Relaxed structures: P63mc BeO(11-20) on Cmce KO(111)

4 cells of BeO(11-20) on 2 of KO(111), with [1-100] along [10-1]; the film is strained by −0.4% and −5.0% in the plane and +1.3% along its normal. The learned potential PET-MAD placed the film on the substrate, for up to three pairs of terminations. DFT then relaxed up to 6 Å on each side of the interface, with the rest of the substrate held and the rest of the film rigid, and the same atoms of each slab alone.

The interface (96 Be, 40 K and 136 O atoms), relaxed in r2SCAN+rVV10:
272
Lattice="4.6252 8.017 0 -4.9752 8.017 0 0 0 50.4" pbc="T T F"
K -0.99 3.9 7.594
K -1.164 11.917 7.594
K -2.613 7.412 8.107
K 2.187 7.412 8.107
O 1.415 4.815 8.15
O 1.24 12.832 8.15
O -1.145 9.549 8.74
O 3.655 9.549 8.74
O -0.094 0.316 8.884
O -0.269 8.333 8.884
O -2.529 5.035 9.377
O 2.272 5.035 9.377
K -3.556 10.454 9.406
K 1.245 10.454 9.406
K -0.103 5.983 10.099
K -0.278 14 10.099
K -1.068 9.031 11.323
K 3.733 9.031 11.323
K -2.456 4.49 12.013
K 2.344 4.49 12.013
O -3.454 9.953 12.02
O 1.346 9.953 12.02
O -0.967 6.648 12.543
O 3.834 6.648 12.543
O -0.083 5.428 12.695
O -0.258 13.445 12.695
K -3.377 7.585 13.231
K 1.424 7.585 13.231
O -2.571 10.147 13.225
O 2.229 10.147 13.225
K 0.014 3.055 13.929
K -0.161 11.072 13.929
K -0.889 6.15 15.153
K -1.064 14.167 15.153
O -3.279 7.075 15.856
O 1.521 7.075 15.856
K -2.474 9.637 15.85
K 2.327 9.637 15.85
O -0.792 3.777 16.387
O -0.967 11.794 16.387
O 0.092 2.557 16.538
O -0.083 10.574 16.538
K 1.599 4.715 17.075
O -2.396 7.276 17.069
O 2.404 7.276 17.069
K 1.424 12.732 17.075
K -4.786 8.202 17.772
K 0.014 8.202 17.772
K -0.714 3.279 18.996
K -0.889 11.296 18.996
O 1.696 4.205 19.699
K -2.299 6.767 19.694
K 2.502 6.767 19.694
O 1.521 12.222 19.699
O -0.792 8.924 20.23
O 4.009 8.924 20.23
O -4.721 7.708 20.385
O 0.089 7.714 20.381
O -2.227 4.407 20.907
K -3.208 9.861 20.907
K 1.585 9.873 20.936
O -2.403 12.425 20.906
K 0.187 5.333 21.614
K 0.03 13.357 21.624
K -0.742 8.376 22.83
K 4.026 8.373 22.828
O -3.12 9.308 23.521
K -2.268 11.963 23.516
K -2.13 3.955 23.57
O 1.648 9.356 23.604
O -0.584 6.055 24.106
O -0.76 14.096 24.066
O 0.286 4.837 24.213
O 0.11 12.885 24.253
O -2.247 9.578 24.72
K 1.757 6.964 24.83
O 2.512 9.582 24.817
K -3.02 7.001 24.881
K 0.321 2.454 25.183
K 0.111 10.508 25.335
O -2.041 4.499 27.83
O 1.34 6.175 27.829
O -2.34 8.136 27.841
O 0.253 8.521 27.814
O -0.011 12.145 27.826
O -1.047 14.53 27.84
O -0.954 2.153 27.855
O -3.375 10.523 27.855
Be 0.087 7.003 27.98
Be 2.553 7.099 28.017
Be -3.55 9.011 28.025
Be -1.139 9.07 28.009
Be 2.421 11.002 27.978
Be -1.232 13.02 27.983
Be 1.197 13.08 28
Be 0.231 3.09 28.072
Be -1.222 4.936 29.138
Be 1.376 5.257 29.141
Be -2.284 7.232 29.149
Be 1.091 8.943 29.127
Be -2.542 10.953 29.149
Be 0.035 11.245 29.142
Be -0.231 14.95 29.146
O 0.18 4.161 29.208
O -3.472 6.13 29.183
O -0.855 6.505 29.174
O 2.488 8.158 29.186
O -4.5 8.504 29.197
Be 3.685 9.252 29.155
O -1.162 10.145 29.183
O 1.46 10.509 29.168
O -2.183 12.522 29.175
O 0.298 8.508 30.546
O 0.004 12.149 30.549
O -0.973 2.138 30.558
Be 0.219 3.253 30.581
O -2.015 4.498 30.552
O 1.34 6.148 30.552
Be -0.059 6.926 30.56
Be 2.53 7.26 30.568
O -2.308 8.142 30.554
Be -3.702 8.93 30.574
Be -1.116 9.257 30.567
O -3.344 10.514 30.558
Be 2.253 10.933 30.56
Be -1.39 12.939 30.562
Be 1.196 13.263 30.567
O -1.033 14.52 30.555
O 0.182 4.149 31.925
Be -1.221 4.92 31.913
Be 1.376 5.258 31.913
O -3.463 6.147 31.919
O -0.859 6.499 31.916
Be -2.269 7.257 31.914
O 2.494 8.155 31.92
O -4.505 8.502 31.922
Be 1.092 8.929 31.91
Be 3.687 9.264 31.916
O -1.15 10.156 31.919
O 1.452 10.507 31.916
Be -2.549 10.933 31.915
Be 0.043 11.267 31.913
O -2.191 12.512 31.917
Be -0.238 14.94 31.914
O -0.976 2.141 33.279
Be 0.222 3.25 33.279
O -2.019 4.494 33.279
O 1.337 6.149 33.279
Be -0.059 6.922 33.279
Be 2.534 7.258 33.279
O -2.307 8.153 33.279
O 0.294 8.502 33.279
Be -3.703 8.926 33.279
Be -1.109 9.263 33.279
O -3.35 10.507 33.279
Be 2.254 10.931 33.279
O 0.006 12.162 33.279
Be -1.39 12.935 33.279
Be 1.203 13.271 33.279
O -1.037 14.515 33.279
O 0.181 4.145 34.641
Be -1.215 4.918 34.641
Be 1.378 5.254 34.641
O -3.463 6.149 34.641
O -0.862 6.498 34.641
Be -2.266 7.258 34.641
O 2.493 8.153 34.641
O -4.506 8.502 34.641
Be 1.097 8.926 34.641
Be 3.691 9.263 34.641
O -1.151 10.158 34.641
O 1.45 10.507 34.641
Be -2.547 10.931 34.641
Be 0.047 11.267 34.641
O -2.193 12.511 34.641
Be -0.234 14.939 34.641
O -0.976 2.141 36.003
Be 0.222 3.25 36.003
O -2.019 4.494 36.003
O 1.337 6.149 36.003
Be -0.059 6.922 36.003
Be 2.534 7.258 36.003
O -2.307 8.153 36.003
O 0.294 8.502 36.003
Be -3.703 8.926 36.003
Be -1.109 9.263 36.003
O -3.35 10.507 36.003
Be 2.254 10.931 36.003
O 0.006 12.162 36.003
Be -1.39 12.935 36.003
Be 1.203 13.271 36.003
O -1.037 14.515 36.003
O 0.181 4.145 37.365
Be -1.215 4.918 37.365
Be 1.378 5.254 37.365
O -3.463 6.149 37.365
O -0.862 6.498 37.365
Be -2.266 7.258 37.365
O 2.493 8.153 37.365
O -4.506 8.502 37.365
Be 1.097 8.926 37.365
Be 3.691 9.263 37.365
O -1.151 10.158 37.365
O 1.45 10.507 37.365
Be -2.547 10.931 37.365
Be 0.047 11.267 37.365
O -2.193 12.511 37.365
Be -0.234 14.939 37.365
O -0.976 2.141 38.727
Be 0.222 3.25 38.728
O -2.019 4.494 38.727
O 1.337 6.149 38.727
Be -0.059 6.922 38.727
Be 2.534 7.258 38.728
O -2.307 8.153 38.727
O 0.294 8.502 38.727
Be -3.703 8.926 38.727
Be -1.109 9.263 38.728
O -3.35 10.507 38.727
Be 2.254 10.931 38.727
O 0.006 12.162 38.727
Be -1.39 12.935 38.727
Be 1.203 13.271 38.728
O -1.037 14.515 38.727
O 0.181 4.139 40.085
Be -1.211 4.923 40.067
Be 1.374 5.249 40.069
O -3.463 6.143 40.085
O -0.859 6.503 40.085
Be -2.27 7.253 40.069
O 2.493 8.148 40.085
O -4.503 8.507 40.085
Be 1.102 8.931 40.067
Be 3.687 9.257 40.069
O -1.151 10.152 40.085
O 1.454 10.512 40.085
Be -2.542 10.936 40.067
Be 0.043 11.261 40.069
O -2.19 12.516 40.085
Be -0.23 14.944 40.067
O -0.984 2.139 41.444
O -2.014 4.502 41.446
O 1.328 6.147 41.444
O -2.316 8.151 41.444
O 0.299 8.511 41.446
O -3.345 10.515 41.446
O -0.003 12.16 41.444
O -1.032 14.524 41.446
Be 0.211 3.235 41.483
Be -0.059 6.941 41.484
Be 2.524 7.243 41.483
Be -3.702 8.945 41.484
Be -1.12 9.247 41.483
Be 2.254 10.949 41.484
Be -1.39 12.954 41.484
Be 1.192 13.256 41.483
Be -1.055 5.009 42.606
Be 1.374 5.077 42.608
Be -2.269 7.081 42.608
Be 1.258 9.018 42.606
Be 3.687 9.085 42.608
Be -2.386 11.022 42.606
Be 0.043 11.09 42.608
Be -0.073 15.031 42.606
O 0.167 4.148 42.795
O -3.477 6.152 42.795
O -0.884 6.516 42.797
O 2.48 8.157 42.795
O -4.527 8.521 42.797
O -1.164 10.161 42.795
O 1.429 10.525 42.797
O -2.215 12.529 42.797

The strained slab of P63mc BeO(11-20) alone (96 Be and 96 O atoms), relaxed in r2SCAN+rVV10:
192
Lattice="4.6252 8.017 0 -4.9752 8.017 0 0 0 28" pbc="T T F"
O -0.981 2.159 6.515
O -2.035 4.519 6.514
O 1.332 6.167 6.515
O -2.312 8.171 6.515
O 0.277 8.528 6.513
O -3.367 10.532 6.514
O 0 12.18 6.515
O -1.054 14.541 6.513
Be 0.226 3.086 6.694
Be 0.105 7.021 6.694
Be 2.539 7.095 6.694
Be -3.539 9.025 6.694
Be -1.105 9.099 6.694
Be 2.418 11.029 6.694
Be -1.227 13.034 6.694
Be 1.207 13.107 6.694
Be -1.212 4.948 7.821
Be 1.371 5.254 7.823
Be -2.273 7.258 7.823
Be 1.101 8.957 7.821
Be 3.683 9.262 7.823
Be -2.543 10.961 7.821
Be 0.04 11.266 7.823
Be -0.23 14.97 7.821
O 0.178 4.154 7.864
O -3.466 6.158 7.864
O -0.852 6.518 7.862
O 2.491 8.162 7.864
O -4.496 8.522 7.862
O -1.153 10.166 7.864
O 1.461 10.526 7.862
O -2.183 12.53 7.862
O -0.973 2.147 9.23
Be 0.22 3.26 9.246
O -2.011 4.511 9.23
O 1.34 6.155 9.23
Be -0.055 6.939 9.246
Be 2.533 7.269 9.246
O -2.304 8.159 9.23
O 0.302 8.52 9.23
Be -3.699 8.943 9.246
Be -1.111 9.273 9.246
O -3.342 10.524 9.23
Be 2.257 10.947 9.246
O 0.009 12.168 9.23
Be -1.387 12.952 9.246
Be 1.201 13.281 9.246
O -1.03 14.533 9.23
O 0.184 4.157 10.595
Be -1.216 4.933 10.59
Be 1.378 5.267 10.59
O -3.459 6.161 10.595
O -0.857 6.511 10.595
Be -2.266 7.271 10.59
O 2.497 8.166 10.595
O -4.501 8.515 10.595
Be 1.097 8.941 10.59
Be 3.691 9.275 10.59
O -1.147 10.17 10.595
O 1.455 10.519 10.595
Be -2.547 10.945 10.59
Be 0.047 11.28 10.59
O -2.189 12.524 10.595
Be -0.234 14.954 10.59
O -0.973 2.153 11.954
Be 0.225 3.262 11.954
O -2.016 4.506 11.953
O 1.34 6.162 11.954
Be -0.056 6.934 11.953
Be 2.537 7.271 11.954
O -2.304 8.166 11.954
O 0.297 8.515 11.953
Be -3.7 8.939 11.953
Be -1.107 9.275 11.954
O -3.347 10.519 11.953
Be 2.256 10.943 11.953
O 0.008 12.174 11.954
Be -1.388 12.947 11.953
Be 1.206 13.283 11.954
O -1.034 14.528 11.953
O 0.183 4.157 13.316
Be -1.213 4.93 13.316
Be 1.381 5.266 13.316
O -3.461 6.162 13.316
O -0.859 6.511 13.316
Be -2.263 7.271 13.316
O 2.496 8.166 13.316
O -4.503 8.515 13.316
Be 1.1 8.939 13.316
Be 3.694 9.275 13.316
O -1.148 10.17 13.316
O 1.453 10.519 13.316
Be -2.544 10.943 13.316
Be 0.05 11.279 13.316
O -2.191 12.523 13.316
Be -0.231 14.951 13.316
O -0.973 2.153 14.678
Be 0.225 3.262 14.678
O -2.016 4.506 14.678
O 1.34 6.162 14.678
Be -0.056 6.934 14.678
Be 2.537 7.271 14.678
O -2.304 8.166 14.678
O 0.297 8.515 14.678
Be -3.7 8.939 14.678
Be -1.107 9.275 14.678
O -3.347 10.519 14.678
Be 2.256 10.943 14.678
O 0.008 12.174 14.678
Be -1.388 12.947 14.678
Be 1.206 13.283 14.678
O -1.034 14.528 14.678
O 0.183 4.157 16.04
Be -1.213 4.93 16.04
Be 1.381 5.266 16.04
O -3.461 6.162 16.04
O -0.859 6.511 16.04
Be -2.263 7.271 16.04
O 2.496 8.166 16.04
O -4.503 8.515 16.04
Be 1.1 8.939 16.04
Be 3.694 9.275 16.04
O -1.148 10.17 16.04
O 1.453 10.519 16.04
Be -2.544 10.943 16.04
Be 0.05 11.279 16.04
O -2.191 12.523 16.04
Be -0.231 14.951 16.04
O -0.973 2.153 17.402
Be 0.225 3.262 17.402
O -2.016 4.506 17.402
O 1.34 6.162 17.402
Be -0.056 6.934 17.402
Be 2.537 7.271 17.402
O -2.304 8.166 17.402
O 0.297 8.515 17.402
Be -3.7 8.939 17.402
Be -1.107 9.275 17.402
O -3.347 10.519 17.402
Be 2.256 10.943 17.402
O 0.008 12.174 17.402
Be -1.388 12.947 17.402
Be 1.206 13.283 17.402
O -1.034 14.528 17.402
Be -1.208 4.935 18.742
Be 1.377 5.261 18.743
Be -2.267 7.265 18.743
Be 1.104 8.944 18.742
Be 3.69 9.269 18.743
Be -2.539 10.948 18.742
Be 0.046 11.274 18.743
Be -0.227 14.956 18.742
O 0.183 4.152 18.76
O -3.461 6.156 18.76
O -0.856 6.515 18.76
O 2.496 8.16 18.76
O -4.5 8.52 18.76
O -1.148 10.164 18.76
O 1.456 10.524 18.76
O -2.188 12.528 18.76
O -0.982 2.151 20.119
O -2.011 4.515 20.12
O 1.331 6.159 20.119
O -2.313 8.164 20.119
O 0.301 8.523 20.12
O -3.342 10.527 20.12
O 0 12.172 20.119
O -1.03 14.536 20.12
Be 0.214 3.247 20.157
Be -0.056 6.953 20.159
Be 2.526 7.255 20.157
Be -3.7 8.957 20.159
Be -1.118 9.26 20.157
Be 2.257 10.962 20.159
Be -1.387 12.966 20.159
Be 1.195 13.268 20.157
Be -1.052 5.022 21.28
Be 1.377 5.089 21.282
Be -2.267 7.093 21.282
Be 1.261 9.03 21.28
Be 3.69 9.098 21.282
Be -2.383 11.034 21.28
Be 0.046 11.102 21.282
Be -0.071 15.043 21.28
O 0.17 4.16 21.47
O -3.474 6.165 21.47
O -0.881 6.529 21.471
O 2.483 8.169 21.47
O -4.525 8.533 21.471
O -1.161 10.173 21.47
O 1.432 10.537 21.471
O -2.212 12.542 21.471
